Relaxed structures from a DFT study of these cases:
- the reaction Y* + F* + SiCl4(g) → YCl* + SiFCl3(g) at a top Y atom (originally bonded to 8 F) on YF3(010)
- a top Y atom (originally bonded to 8 F) carrying 1 Cl (the surface has 1 F fewer) on YF3(010)
- the reaction Y* + 3 F* + HCl(g) → Y vacancy + YF2Cl(g) + HF(g) at a top Y atom (originally bonded to 8 F) on YF3(010)
- the reaction Y* + 3 F* + SiCl4(g) → Y vacancy + YF2Cl(g) + SiFCl3(g) at a top Y atom (originally bonded to 8 F) on YF3(010)
- the reaction Y* + 3 F* → Y vacancy + YF3(g) at a top Y atom (originally bonded to 8 F) on YF3(010)
- the etch reaction YF3(s) + HCl(g) → YF2Cl(g) + HF(g) of bulk YF3 (Pnma)
- the reaction YCl* + 2 F* → Y vacancy + YF2Cl(g) at a top Y atom (originally bonded to 8 F) on YF3(010)
- the reaction Y* + F* + HCl(g) → YCl* + HF(g) at a top Y atom (originally bonded to 8 F) on YF3(010)

They can include metastable forms and reference structures, such as a clean host or a free molecule. Learned potentials proposed many of the starting structures, and made any amorphous part.

A slab (108 F and 36 Y atoms), relaxed in r2SCAN+rVV10 with the first 36 atoms held:
144
Lattice="13.0249 0 0 4.3416 12.7437 0 0 0 30" pbc="T T F"
F 1.567 1.014 6
F 5.909 1.014 6
F 10.25 1.014 6
F 4.946 4.2 6
F 9.287 4.2 6
F 13.629 4.2 6
F 5.909 7.386 6
F 10.25 7.386 6
F 14.592 7.386 6
F 4.946 10.572 6
F 9.287 10.572 6
F 13.629 10.572 6
F 3.89 0.137 7.216
F 8.231 0.137 7.216
F 12.573 0.137 7.216
F 2.623 3.323 7.216
F 6.965 3.323 7.216
F 11.306 3.323 7.216
F 3.889 6.509 7.216
F 8.231 6.509 7.216
F 12.573 6.509 7.216
F 6.965 9.695 7.216
F 11.306 9.695 7.216
F 15.648 9.695 7.216
Y 4.694 2.387 7.258
Y 9.035 2.386 7.258
Y 13.377 2.387 7.258
Y 6.161 5.572 7.258
Y 10.502 5.572 7.258
Y 14.844 5.572 7.258
Y 4.694 8.758 7.258
Y 9.035 8.758 7.258
Y 13.377 8.758 7.258
Y 6.161 11.944 7.258
Y 10.502 11.944 7.258
Y 14.844 11.944 7.258
F 1.62 1.057 8.571
F 5.961 1.058 8.571
F 10.303 1.059 8.572
F 4.893 4.243 8.572
F 9.235 4.244 8.572
F 13.577 4.243 8.572
F 5.961 7.429 8.572
F 10.302 7.429 8.571
F 14.646 7.43 8.571
F 4.894 10.616 8.571
F 9.233 10.615 8.571
F 13.579 10.614 8.572
F 3.822 2.141 9.392
F 8.162 2.14 9.391
F 12.503 2.141 9.391
F 2.691 5.327 9.391
F 7.032 5.327 9.391
F 11.377 5.328 9.39
F 3.822 8.514 9.392
F 8.162 8.512 9.391
F 12.504 8.512 9.392
F 7.032 11.698 9.392
F 11.376 11.697 9.39
F 15.718 11.7 9.391
Y 2.462 0.832 10.686
Y 6.803 0.83 10.685
Y 11.144 0.833 10.686
F 1.795 3.046 10.687
F 6.135 3.045 10.684
F 10.477 3.047 10.689
Y 4.05 4.018 10.686
Y 8.391 4.017 10.686
Y 12.734 4.018 10.686
F 4.718 6.232 10.684
F 9.06 6.23 10.682
F 13.403 6.233 10.686
Y 2.462 7.205 10.686
Y 6.803 7.204 10.686
Y 11.144 7.203 10.686
F 6.137 9.417 10.687
F 10.478 9.418 10.683
F 14.819 9.418 10.685
Y 4.051 10.391 10.686
Y 8.392 10.39 10.686
Y 12.734 10.389 10.686
F 4.72 12.604 10.686
F 9.06 12.603 10.685
F 13.401 12.604 10.685
F 3.822 2.141 11.98
F 8.16 2.141 11.979
F 12.503 2.142 11.979
F 2.693 5.329 11.98
F 7.034 5.326 11.98
F 11.376 5.327 11.981
F 3.82 8.515 11.979
F 8.161 8.513 11.98
F 12.502 8.513 11.98
F 7.037 11.7 11.98
F 11.376 11.697 11.978
F 15.717 11.701 11.979
F 1.621 1.058 12.799
F 5.959 1.056 12.797
F 10.301 1.057 12.8
F 4.893 4.244 12.799
F 9.233 4.243 12.799
F 13.578 4.242 12.798
F 5.962 7.432 12.798
F 10.299 7.426 12.798
F 14.644 7.428 12.798
F 4.894 10.618 12.798
F 9.236 10.614 12.799
F 13.578 10.614 12.798
Y 4.694 2.387 14.114
Y 9.033 2.386 14.111
Y 13.377 2.386 14.113
Y 6.159 5.575 14.113
Y 10.503 5.572 14.114
Y 14.844 5.572 14.113
F 3.89 6.509 14.149
Y 4.694 8.76 14.112
Y 9.034 8.757 14.113
Y 13.377 8.758 14.112
Y 6.162 11.944 14.114
Y 10.502 11.943 14.111
Y 14.844 11.945 14.113
F 3.889 0.137 14.16
F 8.231 0.136 14.151
F 12.572 0.139 14.153
F 2.624 3.324 14.157
F 6.966 3.322 14.155
F 11.306 3.32 14.158
F 8.23 6.509 14.157
F 12.573 6.509 14.153
F 6.964 9.694 14.155
F 11.307 9.698 14.15
F 15.646 9.692 14.153
F 1.565 1.015 15.372
F 5.909 1.013 15.37
F 10.248 1.015 15.37
F 4.946 4.201 15.37
F 9.291 4.195 15.372
F 13.626 4.203 15.371
F 5.91 7.39 15.37
F 10.25 7.386 15.371
F 14.592 7.386 15.371
F 4.942 10.576 15.37
F 9.286 10.572 15.369
F 13.631 10.572 15.368

A slab (1 Cl, 107 F and 36 Y atoms), relaxed in r2SCAN+rVV10 with the first 36 atoms held:
144
Lattice="13.0249 0 0 4.3416 12.7437 0 0 0 30" pbc="T T F"
F 1.567 1.014 6
F 5.909 1.014 6
F 10.25 1.014 6
F 4.946 4.2 6
F 9.287 4.2 6
F 13.629 4.2 6
F 5.909 7.386 6
F 10.25 7.386 6
F 14.592 7.386 6
F 4.946 10.572 6
F 9.287 10.572 6
F 13.629 10.572 6
F 3.89 0.137 7.216
F 8.231 0.137 7.216
F 12.573 0.137 7.216
F 2.623 3.323 7.216
F 6.965 3.323 7.216
F 11.306 3.323 7.216
F 3.889 6.509 7.216
F 8.231 6.509 7.216
F 12.573 6.509 7.216
F 6.965 9.695 7.216
F 11.306 9.695 7.216
F 15.648 9.695 7.216
Y 4.694 2.387 7.258
Y 9.035 2.386 7.258
Y 13.377 2.387 7.258
Y 6.161 5.572 7.258
Y 10.502 5.572 7.258
Y 14.844 5.572 7.258
Y 4.694 8.758 7.258
Y 9.035 8.758 7.258
Y 13.377 8.758 7.258
Y 6.161 11.944 7.258
Y 10.502 11.944 7.258
Y 14.844 11.944 7.258
F 1.622 1.06 8.57
F 5.962 1.058 8.569
F 10.301 1.056 8.571
F 4.895 4.246 8.572
F 9.235 4.245 8.573
F 13.576 4.244 8.57
F 5.961 7.428 8.572
F 10.3 7.428 8.577
F 14.641 7.429 8.574
F 4.896 10.612 8.572
F 9.234 10.614 8.571
F 13.575 10.613 8.573
F 3.827 2.145 9.391
F 8.16 2.143 9.387
F 12.503 2.138 9.386
F 2.692 5.333 9.393
F 7.039 5.33 9.397
F 11.377 5.331 9.391
F 3.821 8.512 9.392
F 8.159 8.511 9.389
F 12.497 8.51 9.397
F 7.032 11.702 9.386
F 11.371 11.695 9.389
F 15.719 11.696 9.387
Y 2.462 0.837 10.683
Y 6.801 0.833 10.678
Y 11.142 0.826 10.685
F 1.796 3.048 10.675
F 10.475 3.039 10.68
F 6.141 3.056 10.687
Y 4.053 4.026 10.686
Y 8.395 4.015 10.687
Y 12.735 4.011 10.679
F 4.724 6.234 10.689
F 9.067 6.234 10.699
F 13.396 6.23 10.698
Y 6.803 7.203 10.687
Y 11.14 7.201 10.699
Y 15.478 7.211 10.692
F 6.144 9.418 10.691
F 10.47 9.412 10.697
F 14.818 9.418 10.681
Y 4.053 10.39 10.685
Y 8.385 10.392 10.676
Y 12.731 10.386 10.691
F 4.717 12.604 10.682
F 9.053 12.609 10.681
F 13.4 12.598 10.68
F 8.165 2.131 11.971
F 12.5 2.131 11.973
F 3.818 2.158 11.979
F 2.691 5.336 11.98
F 7.055 5.338 11.995
F 11.358 5.305 11.966
F 3.829 8.513 11.976
F 8.186 8.501 11.974
F 12.493 8.504 11.982
F 7.021 11.702 11.969
F 11.368 11.707 11.971
F 15.712 11.688 11.975
F 10.298 1.038 12.799
F 1.623 1.06 12.794
F 5.959 1.075 12.787
F 9.232 4.221 12.804
F 13.586 4.219 12.785
F 4.901 4.266 12.801
F 5.976 7.432 12.807
F 14.653 7.457 12.808
F 4.886 10.615 12.8
F 9.204 10.638 12.783
F 13.575 10.592 12.802
F 10.332 7.413 12.889
F 8.221 0.126 14.148
F 12.574 0.128 14.149
F 3.886 0.163 14.138
Y 4.697 2.408 14.11
Y 9.017 2.351 14.112
Y 13.383 2.376 14.109
F 6.965 3.325 14.144
F 11.309 3.295 14.138
Y 10.541 5.494 14.109
Y 6.187 5.583 14.125
Y 14.836 5.575 14.106
F 12.613 6.437 14.058
Y 13.323 8.737 14.136
Y 4.683 8.757 14.115
Y 9.015 8.799 14.1
F 6.96 9.699 14.131
F 11.274 9.754 14.086
Y 6.161 11.945 14.109
Y 14.843 11.919 14.114
Y 10.486 11.965 14.099
F 2.628 3.33 14.163
F 3.887 6.522 14.165
F 8.294 6.528 14.21
F 15.647 9.692 14.177
F 9.251 10.612 15.348
F 1.567 1.009 15.37
F 5.912 1.036 15.363
F 10.242 0.989 15.368
F 4.964 4.219 15.372
F 9.291 4.154 15.364
F 13.612 4.193 15.357
F 5.924 7.397 15.367
F 14.548 7.372 15.377
F 4.958 10.569 15.37
F 13.604 10.557 15.367
Cl 10.513 7.475 15.979

A slab (105 F and 35 Y atoms), relaxed in r2SCAN+rVV10 with the first 36 atoms held:
140
Lattice="13.0249 0 0 4.3416 12.7437 0 0 0 30" pbc="T T F"
F 1.567 1.014 6
F 5.909 1.014 6
F 10.25 1.014 6
F 4.946 4.2 6
F 9.287 4.2 6
F 13.629 4.2 6
F 5.909 7.386 6
F 10.25 7.386 6
F 14.592 7.386 6
F 4.946 10.572 6
F 9.287 10.572 6
F 13.629 10.572 6
F 3.89 0.137 7.216
F 8.231 0.137 7.216
F 12.573 0.137 7.216
F 2.623 3.323 7.216
F 6.965 3.323 7.216
F 11.306 3.323 7.216
F 3.889 6.509 7.216
F 8.231 6.509 7.216
F 12.573 6.509 7.216
F 6.965 9.695 7.216
F 11.306 9.695 7.216
F 15.648 9.695 7.216
Y 4.694 2.387 7.258
Y 9.035 2.386 7.258
Y 13.377 2.387 7.258
Y 6.161 5.572 7.258
Y 10.502 5.572 7.258
Y 14.844 5.572 7.258
Y 4.694 8.758 7.258
Y 9.035 8.758 7.258
Y 13.377 8.758 7.258
Y 6.161 11.944 7.258
Y 10.502 11.944 7.258
Y 14.844 11.944 7.258
F 10.309 1.048 8.565
F 1.631 1.061 8.568
F 5.96 1.067 8.569
F 4.9 4.241 8.574
F 9.235 4.245 8.578
F 13.592 4.237 8.571
F 5.957 7.419 8.575
F 10.286 7.44 8.581
F 14.655 7.432 8.567
F 4.9 10.603 8.576
F 9.224 10.628 8.564
F 13.569 10.621 8.562
F 11.382 5.339 9.342
F 12.524 2.125 9.389
F 3.824 2.151 9.407
F 8.167 2.156 9.409
F 2.719 5.326 9.407
F 7.035 5.312 9.431
F 3.818 8.497 9.401
F 8.135 8.533 9.389
F 12.493 8.513 9.394
F 7.023 11.709 9.392
F 11.356 11.715 9.381
F 15.721 11.673 9.379
F 10.49 2.994 10.642
F 13.453 6.224 10.648
Y 12.708 10.407 10.639
Y 11.17 0.806 10.658
Y 2.441 0.856 10.688
Y 6.798 0.856 10.677
F 1.795 3.061 10.711
F 6.145 3.058 10.708
Y 4.09 4.02 10.696
Y 12.703 4.038 10.683
F 4.744 6.219 10.704
F 9.037 6.279 10.677
Y 6.803 7.183 10.682
Y 15.471 7.188 10.686
F 6.114 9.397 10.706
F 14.808 9.405 10.695
F 10.461 9.454 10.685
Y 4.045 10.364 10.683
Y 8.379 10.41 10.657
F 4.712 12.595 10.678
F 9.041 12.63 10.697
F 13.402 12.6 10.652
Y 8.48 4.035 10.751
Y 11.11 7.185 10.752
F 11.41 5.344 11.849
F 8.14 2.103 11.999
F 12.471 2.146 11.997
F 3.803 2.167 12.001
F 2.772 5.316 12.035
F 3.783 8.479 12.008
F 8.135 8.519 11.964
F 12.522 8.567 11.957
F 7.006 11.7 11.973
F 11.351 11.726 11.973
F 15.736 11.662 11.97
F 7.146 5.364 12.069
F 10.31 0.967 12.763
F 1.596 1.059 12.804
F 5.947 1.119 12.822
F 9.314 4.113 12.805
F 13.548 4.25 12.827
F 14.521 7.333 12.809
F 4.86 10.595 12.805
F 9.217 10.65 12.771
F 13.565 10.693 12.759
F 5.039 4.212 12.856
F 5.93 7.359 12.851
F 10.398 7.584 12.883
Y 9.157 2.349 14.026
Y 9.012 8.773 13.993
Y 13.355 8.859 14.007
F 3.871 0.131 14.15
F 8.191 0.142 14.113
Y 4.622 2.377 14.126
Y 13.306 2.374 14.136
Y 14.862 5.48 14.106
Y 4.691 8.732 14.124
F 6.933 9.688 14.127
Y 6.13 11.94 14.097
Y 14.868 11.919 14.116
Y 10.481 11.979 14.101
F 12.572 0.104 14.16
F 2.629 3.315 14.158
Y 6.359 5.568 14.199
F 15.581 9.584 14.181
F 11.302 9.695 14.224
F 11.237 2.956 14.44
F 3.606 6.718 14.365
F 7.373 3.566 14.547
F 8.19 6.81 14.536
F 13.669 7.049 15.159
F 4.996 4.199 15.345
F 9.27 10.55 15.337
F 10.162 0.849 15.424
F 1.558 1.006 15.366
F 5.874 1.051 15.371
F 13.666 4.16 15.393
F 5.776 7.319 15.429
F 4.903 10.562 15.366
F 13.62 10.57 15.359

A slab (105 F and 35 Y atoms), relaxed in r2SCAN+rVV10 with the first 36 atoms held:
140
Lattice="13.0249 0 0 4.3416 12.7437 0 0 0 30" pbc="T T F"
F 1.567 1.014 6
F 5.909 1.014 6
F 10.25 1.014 6
F 4.946 4.2 6
F 9.287 4.2 6
F 13.629 4.2 6
F 5.909 7.386 6
F 10.25 7.386 6
F 14.592 7.386 6
F 4.946 10.572 6
F 9.287 10.572 6
F 13.629 10.572 6
F 3.89 0.137 7.216
F 8.231 0.137 7.216
F 12.573 0.137 7.216
F 2.623 3.323 7.216
F 6.965 3.323 7.216
F 11.306 3.323 7.216
F 3.889 6.509 7.216
F 8.231 6.509 7.216
F 12.573 6.509 7.216
F 6.965 9.695 7.216
F 11.306 9.695 7.216
F 15.648 9.695 7.216
Y 4.694 2.387 7.258
Y 9.035 2.386 7.258
Y 13.377 2.387 7.258
Y 6.161 5.572 7.258
Y 10.502 5.572 7.258
Y 14.844 5.572 7.258
Y 4.694 8.758 7.258
Y 9.035 8.758 7.258
Y 13.377 8.758 7.258
Y 6.161 11.944 7.258
Y 10.502 11.944 7.258
Y 14.844 11.944 7.258
F 10.305 7.437 8.543
F 10.311 1.043 8.57
F 1.63 1.059 8.569
F 5.955 1.069 8.565
F 4.905 4.248 8.571
F 9.237 4.247 8.577
F 13.592 4.236 8.578
F 5.969 7.428 8.584
F 14.658 7.438 8.563
F 4.922 10.588 8.59
F 9.215 10.628 8.566
F 13.565 10.618 8.572
F 11.392 5.313 9.318
F 12.528 2.122 9.401
F 3.822 2.167 9.41
F 8.171 2.15 9.397
F 2.724 5.347 9.408
F 7.052 5.322 9.438
F 3.823 8.504 9.417
F 8.165 8.52 9.405
F 12.503 8.517 9.384
F 7.024 11.71 9.403
F 11.355 11.712 9.379
F 15.739 11.662 9.375
F 10.506 3.007 10.63
F 13.427 6.24 10.6
Y 11.155 7.164 10.592
F 10.452 9.445 10.641
Y 11.166 0.789 10.671
Y 2.438 0.872 10.697
Y 6.79 0.863 10.666
F 1.771 3.075 10.707
F 6.158 3.08 10.703
Y 4.092 4.049 10.693
Y 12.697 4.031 10.708
F 4.772 6.23 10.713
F 9.096 6.257 10.659
Y 6.848 7.178 10.705
Y 15.454 7.207 10.708
F 14.754 9.371 10.685
Y 4.065 10.361 10.697
Y 8.384 10.41 10.682
Y 12.692 10.404 10.677
F 4.703 12.598 10.696
F 9.034 12.641 10.701
F 13.408 12.571 10.652
Y 8.483 4.013 10.757
F 6.2 9.387 10.78
F 11.402 5.457 11.857
F 15.704 11.604 11.948
F 8.163 2.074 11.971
F 3.783 2.218 11.998
F 12.443 2.155 12.013
F 2.739 5.347 12.02
F 8.401 8.398 12.019
F 3.77 8.492 12.011
F 12.26 8.502 12.004
F 7.002 11.73 11.973
F 11.326 11.763 11.954
F 7.197 5.375 12.074
F 10.305 0.903 12.769
F 1.581 1.088 12.804
F 5.931 1.208 12.795
F 9.353 4.056 12.793
F 5.04 4.276 12.836
F 13.525 4.267 12.829
F 5.969 7.394 12.833
F 14.389 7.357 12.824
F 13.542 10.527 12.781
F 4.882 10.602 12.802
F 9.172 10.671 12.781
Y 9.147 2.285 14.032
F 12.563 0.06 14.142
F 3.848 0.22 14.131
F 8.13 0.166 14.103
Y 4.62 2.468 14.121
Y 14.852 5.521 14.115
Y 13.025 8.732 14.111
Y 4.705 8.752 14.139
Y 9.088 8.842 14.119
F 6.968 9.681 14.099
F 11.26 10.095 14.147
Y 14.854 11.79 14.117
Y 6.127 11.957 14.104
Y 10.396 12.103 14.091
Y 13.283 2.376 14.153
F 2.624 3.359 14.168
Y 6.382 5.609 14.194
F 15.691 9.644 14.24
F 3.654 6.702 14.285
F 10.998 7.709 14.283
F 11.211 2.903 14.484
F 7.363 3.567 14.49
F 8.213 6.86 14.48
F 5.013 4.266 15.345
F 13.811 7.067 15.274
F 10.141 0.746 15.406
F 1.529 1.022 15.373
F 5.842 1.162 15.386
F 13.645 4.173 15.38
F 5.796 7.332 15.437
F 13.588 10.443 15.366
F 4.998 10.569 15.397
F 9.179 10.64 15.378

A molecule (1 Cl, 2 F and 1 Y atoms), relaxed in r2SCAN+rVV10:
4
pbc="F F F"
Y -0.058 -0.072 -0.045
F 0.3 -0.651 -1.903
F -1.433 -1.076 0.964
Cl 1.191 1.799 0.984

A slab (105 F and 35 Y atoms), relaxed in r2SCAN+rVV10 with the first 36 atoms held:
140
Lattice="13.0249 0 0 4.3416 12.7437 0 0 0 30" pbc="T T F"
F 1.567 1.014 6
F 5.909 1.014 6
F 10.25 1.014 6
F 4.946 4.2 6
F 9.287 4.2 6
F 13.629 4.2 6
F 5.909 7.386 6
F 10.25 7.386 6
F 14.592 7.386 6
F 4.946 10.572 6
F 9.287 10.572 6
F 13.629 10.572 6
F 3.89 0.137 7.216
F 8.231 0.137 7.216
F 12.573 0.137 7.216
F 2.623 3.323 7.216
F 6.965 3.323 7.216
F 11.306 3.323 7.216
F 3.889 6.509 7.216
F 8.231 6.509 7.216
F 12.573 6.509 7.216
F 6.965 9.695 7.216
F 11.306 9.695 7.216
F 15.648 9.695 7.216
Y 4.694 2.387 7.258
Y 9.035 2.386 7.258
Y 13.377 2.387 7.258
Y 6.161 5.572 7.258
Y 10.502 5.572 7.258
Y 14.844 5.572 7.258
Y 4.694 8.758 7.258
Y 9.035 8.758 7.258
Y 13.377 8.758 7.258
Y 6.161 11.944 7.258
Y 10.502 11.944 7.258
Y 14.844 11.944 7.258
F 10.308 1.048 8.565
F 1.63 1.061 8.569
F 5.96 1.066 8.57
F 4.901 4.24 8.573
F 9.235 4.245 8.578
F 13.592 4.237 8.571
F 5.957 7.419 8.575
F 10.285 7.439 8.582
F 14.655 7.432 8.567
F 4.899 10.604 8.576
F 9.224 10.628 8.565
F 13.569 10.619 8.563
F 11.383 5.34 9.344
F 3.824 2.15 9.406
F 12.522 2.126 9.39
F 8.166 2.156 9.408
F 2.72 5.326 9.404
F 7.034 5.313 9.431
F 3.819 8.498 9.4
F 8.135 8.534 9.388
F 12.493 8.511 9.395
F 7.023 11.71 9.393
F 11.357 11.712 9.381
F 15.72 11.675 9.379
F 10.487 2.996 10.644
Y 12.709 10.403 10.64
Y 11.168 0.809 10.658
Y 2.442 0.856 10.689
Y 6.8 0.852 10.676
F 1.795 3.059 10.711
F 6.147 3.058 10.711
Y 4.089 4.018 10.694
Y 12.704 4.039 10.684
F 4.742 6.221 10.706
F 13.455 6.224 10.65
F 9.035 6.278 10.679
Y 2.449 7.187 10.685
Y 6.803 7.185 10.68
F 6.115 9.401 10.706
F 14.809 9.405 10.694
F 10.463 9.452 10.687
Y 4.044 10.367 10.682
Y 8.38 10.411 10.657
F 4.712 12.598 10.679
F 9.044 12.627 10.695
F 13.401 12.599 10.653
Y 8.475 4.035 10.752
Y 11.109 7.184 10.754
F 11.411 5.344 11.851
F 8.142 2.1 11.996
F 12.47 2.15 11.998
F 3.808 2.164 12.001
F 2.764 5.31 12.023
F 3.785 8.485 12.007
F 8.138 8.519 11.961
F 12.525 8.56 11.959
F 7.009 11.704 11.974
F 11.352 11.719 11.972
F 15.733 11.665 11.97
F 7.136 5.366 12.069
F 10.309 0.971 12.764
F 1.593 1.062 12.804
F 5.951 1.111 12.821
F 9.306 4.115 12.81
F 13.552 4.251 12.831
F 14.534 7.33 12.814
F 5.937 7.374 12.847
F 4.86 10.602 12.804
F 9.217 10.647 12.772
F 13.568 10.685 12.76
F 5.026 4.219 12.854
F 10.397 7.58 12.886
Y 9.148 2.35 14.023
Y 9.006 8.767 13.993
Y 13.36 8.854 14.01
F 8.194 0.132 14.107
Y 4.641 2.379 14.126
Y 13.302 2.376 14.137
Y 14.881 5.471 14.103
Y 4.696 8.741 14.12
F 6.932 9.692 14.124
Y 6.13 11.947 14.098
Y 14.863 11.923 14.116
Y 10.483 11.971 14.101
F 3.873 0.136 14.155
F 12.566 0.106 14.161
F 2.639 3.307 14.157
Y 6.328 5.58 14.195
F 15.585 9.578 14.186
F 11.305 9.691 14.227
F 3.659 6.678 14.327
F 11.231 2.957 14.442
F 7.326 3.544 14.51
F 8.176 6.804 14.531
F 13.707 7.049 15.167
F 9.27 10.542 15.337
F 10.153 0.853 15.425
F 1.549 1.008 15.37
F 5.884 1.042 15.372
F 4.984 4.205 15.352
F 13.678 4.159 15.392
F 5.778 7.341 15.435
F 4.906 10.569 15.366
F 13.624 10.567 15.36

A slab (105 F and 35 Y atoms), relaxed in r2SCAN+rVV10 with the first 36 atoms held:
140
Lattice="13.0249 0 0 4.3416 12.7437 0 0 0 30" pbc="T T F"
F 1.567 1.014 6
F 5.909 1.014 6
F 10.25 1.014 6
F 4.946 4.2 6
F 9.287 4.2 6
F 13.629 4.2 6
F 5.909 7.386 6
F 10.25 7.386 6
F 14.592 7.386 6
F 4.946 10.572 6
F 9.287 10.572 6
F 13.629 10.572 6
F 3.89 0.137 7.216
F 8.231 0.137 7.216
F 12.573 0.137 7.216
F 2.623 3.323 7.216
F 6.965 3.323 7.216
F 11.306 3.323 7.216
F 3.889 6.509 7.216
F 8.231 6.509 7.216
F 12.573 6.509 7.216
F 6.965 9.695 7.216
F 11.306 9.695 7.216
F 15.648 9.695 7.216
Y 4.694 2.387 7.258
Y 9.035 2.386 7.258
Y 13.377 2.387 7.258
Y 6.161 5.572 7.258
Y 10.502 5.572 7.258
Y 14.844 5.572 7.258
Y 4.694 8.758 7.258
Y 9.035 8.758 7.258
Y 13.377 8.758 7.258
Y 6.161 11.944 7.258
Y 10.502 11.944 7.258
Y 14.844 11.944 7.258
F 10.306 7.437 8.542
F 10.311 1.043 8.57
F 1.631 1.058 8.569
F 5.955 1.069 8.565
F 4.905 4.248 8.571
F 9.237 4.247 8.577
F 13.594 4.235 8.578
F 5.969 7.428 8.583
F 14.658 7.438 8.563
F 4.922 10.588 8.59
F 9.215 10.627 8.566
F 13.565 10.618 8.571
F 11.393 5.314 9.318
F 12.527 2.123 9.401
F 3.823 2.167 9.41
F 8.171 2.15 9.397
F 2.723 5.347 9.408
F 7.052 5.322 9.437
F 3.823 8.504 9.417
F 8.165 8.52 9.405
F 12.504 8.517 9.385
F 7.023 11.71 9.403
F 11.355 11.712 9.378
F 15.739 11.662 9.375
F 10.506 3.008 10.63
F 13.427 6.239 10.6
Y 11.155 7.164 10.592
F 10.452 9.445 10.64
Y 11.166 0.789 10.671
Y 2.438 0.872 10.697
Y 6.79 0.863 10.665
F 1.771 3.075 10.707
F 6.158 3.08 10.704
Y 4.093 4.05 10.693
Y 12.697 4.031 10.708
F 4.772 6.23 10.713
F 9.096 6.257 10.659
Y 6.848 7.178 10.704
Y 15.454 7.207 10.707
F 14.754 9.37 10.685
Y 4.064 10.361 10.697
Y 8.384 10.411 10.681
Y 12.692 10.404 10.677
F 4.703 12.598 10.696
F 9.034 12.641 10.701
F 13.408 12.571 10.651
Y 8.483 4.013 10.757
F 6.2 9.388 10.78
F 11.401 5.456 11.857
F 15.704 11.604 11.947
F 8.164 2.073 11.97
F 3.784 2.218 11.998
F 12.443 2.155 12.013
F 2.74 5.347 12.02
F 8.401 8.398 12.018
F 3.769 8.493 12.011
F 12.26 8.501 12.004
F 7.002 11.73 11.973
F 11.326 11.763 11.954
F 7.196 5.375 12.074
F 10.305 0.903 12.769
F 1.581 1.088 12.804
F 5.933 1.208 12.795
F 9.352 4.056 12.794
F 5.04 4.278 12.835
F 13.525 4.267 12.83
F 5.968 7.394 12.832
F 14.39 7.357 12.825
F 13.542 10.526 12.78
F 4.882 10.602 12.801
F 9.171 10.67 12.78
Y 9.146 2.284 14.031
F 12.563 0.06 14.143
F 3.849 0.221 14.131
F 8.13 0.165 14.102
Y 4.623 2.469 14.121
Y 14.854 5.52 14.114
Y 13.024 8.731 14.111
Y 4.705 8.752 14.139
Y 9.087 8.841 14.119
F 6.968 9.68 14.098
F 11.259 10.094 14.147
Y 14.853 11.789 14.116
Y 6.127 11.958 14.104
Y 10.395 12.102 14.09
Y 13.282 2.376 14.153
F 2.626 3.359 14.168
Y 6.38 5.609 14.192
F 15.692 9.645 14.242
F 3.656 6.701 14.285
F 10.998 7.709 14.284
F 11.21 2.903 14.484
F 7.356 3.562 14.484
F 8.214 6.859 14.479
F 5.012 4.267 15.345
F 13.813 7.067 15.273
F 10.14 0.745 15.406
F 1.526 1.021 15.374
F 5.841 1.16 15.386
F 13.646 4.173 15.38
F 5.796 7.333 15.437
F 13.588 10.441 15.366
F 4.999 10.569 15.397
F 9.178 10.64 15.377
